Relaxed structures: Fm-3m Cu(111) on Fm-3m Au(111)

4 cells of Cu(111) on 3 of Au(111), with [1-10] along [1-21]; the film is strained by −0.2% and −0.2% in the plane and +0.2% along its normal. The learned potential PET-MAD placed the film on the substrate, for up to three pairs of terminations. DFT then relaxed up to 6 Å on each side of the interface, with the rest of the substrate held and the rest of the film rigid, and the same atoms of each slab alone.

The strained slab of Fm-3m Cu(111) alone (Cu24), relaxed in r2SCAN+rVV10:
24
Lattice="0 5.0357 0 -4.361 -2.5178 0 0 0 24" pbc="T T F"
Cu -4.3 -2.46 6.882
Cu -2.12 -1.201 6.882
Cu -4.3 0.058 6.882
Cu -2.12 1.317 6.882
Cu -3.573 -1.199 8.917
Cu -1.393 0.06 8.917
Cu -3.573 1.319 8.917
Cu -1.393 2.578 8.917
Cu -2.858 0.042 10.968
Cu -0.677 1.3 10.968
Cu -2.858 2.56 10.968
Cu -0.677 3.818 10.968
Cu -4.318 -2.486 13.017
Cu -2.138 -1.227 13.017
Cu -4.318 0.032 13.017
Cu -2.138 1.291 13.017
Cu -3.597 -1.233 15.053
Cu -1.416 0.026 15.053
Cu -3.597 1.285 15.053
Cu -1.416 2.544 15.053
Cu -2.869 0.028 17.085
Cu -0.689 1.287 17.085
Cu -2.869 2.546 17.085
Cu -0.689 3.804 17.085
